Relaxed structures: CaFeSn3

One point defect at a time was put into CaFeSn3: Fe vacancy; Sn vacancy (2-fold site). The perfect cell has 25 atoms. Its lattice was held, and the atoms relaxed.

CaFeSn3 (I4mm), spin-polarized, relaxed in r2SCAN:
{"group": "I4mm", "cell": {"a": 4.781, "c": 10.84}, "sites": [["Ca", "2a", 0, 0, 0.0107], ["Fe", "2a", 0, 0, 0.3335], ["Sn", "2a", 0, 0, 0.5621], ["Sn", "4b", 0, 0.5, 0.2528]]}

A neutral Fe vacancy in CaFeSn3 (I4mm), 25-atom cell, spin-polarized, relaxed in r2SCAN:
{"group": "I4", "cell": {"a": 10.69, "c": 10.84}, "sites": [["Ca", "2a", 0, 0, 0.594], ["Ca", "8c", 0.104, 0.303, 0.1151], ["Fe", "8c", 0.1053, 0.2992, 0.4336], ["Sn", "2a", 0, 0, 0.1311], ["Sn", "4b", 0, 0.5, 0.3536], ["Sn", "8c", 0.0917, 0.8123, 0.865], ["Sn", "8c", 0.0975, 0.7989, 0.3455], ["Sn", "8c", 0.0976, 0.2941, 0.6644]]}

A neutral Fe vacancy in CaFeSn3 (I4mm), 25-atom cell, spin-polarized, relaxed in PBEsol:
{"group": "I4", "cell": {"a": 10.549, "c": 10.565}, "sites": [["Ca", "2a", 0, 0, 0.599], ["Ca", "8c", 0.1004, 0.3076, 0.1106], ["Fe", "8c", 0.1012, 0.2994, 0.4336], ["Sn", "2a", 0, 0, 0.1212], ["Sn", "4b", 0, 0.5, 0.3563], ["Sn", "8c", 0.0948, 0.8068, 0.8651], ["Sn", "8c", 0.0987, 0.8019, 0.3517], ["Sn", "8c", 0.102, 0.2944, 0.6625]]}

A neutral Sn vacancy (2-fold site) in CaFeSn3 (I4mm), 25-atom cell, spin-polarized, relaxed in r2SCAN:
24
Lattice="2.3903 -7.171 5.4198 -2.3903 7.171 5.4198 -7.171 -2.3903 -5.4198" pbc="T T T"
Sn -7.189 0.092 -2.729
Sn -4.672 -2.365 -2.498
Ca -4.782 -0.21 -0.005
Ca -4.893 -4.739 0.098
Sn -2.278 -2.481 0.077
Ca 0 0 0.344
Sn -6.521 2.376 1.152
Sn -3.041 2.405 1.152
Sn -2.39 -4.781 2.438
Sn 0.018 -2.482 2.691
Sn -4.642 -2.259 2.78
Sn -2.499 -0.026 2.922
Sn -7.21 -0.065 3.014
Fe -4.85 1.214 3.028
Fe -4.711 3.567 3.028
Fe 0 0 3.677
Fe -0.192 -4.844 3.908
Fe -4.589 -4.718 3.908
Ca -2.389 -2.18 5.415
Sn -4.893 0.091 5.497
Ca -2.278 2.349 5.518
Sn 0 0 6.288
Sn -2.528 -0.131 8.2
Sn 0.039 -2.326 8.433

A neutral Sn vacancy (2-fold site) in CaFeSn3 (I4mm), 25-atom cell, spin-polarized, relaxed in PBEsol:
24
Lattice="2.3588 -7.0764 5.2825 -2.3588 7.0764 5.2825 -7.0764 -2.3588 -5.2825" pbc="T T T"
Sn -7.077 0.043 -2.561
Sn -4.631 -2.4 -2.395
Sn -2.305 -2.493 0.029
Ca -4.737 -0.206 0.028
Ca -4.88 -4.773 0.161
Ca 0 0 0.304
Sn -6.46 2.341 0.964
Sn -2.975 2.377 0.964
Sn -2.359 -4.718 2.657
Sn 0 -2.401 2.722
Sn -4.588 -2.311 2.719
Fe -4.748 1.256 2.827
Fe -4.687 3.462 2.827
Sn -2.445 0.041 2.888
Sn -7.048 -0.005 2.969
Fe 0 0 3.579
Fe -4.67 -4.702 3.765
Fe -0.048 -4.733 3.765
Ca -2.34 -2.153 5.31
Sn -4.772 0.134 5.312
Ca -2.197 2.414 5.443
Sn 0 0 6.073
Sn -2.488 -0.048 8.002
Sn -0.028 -2.354 8.252
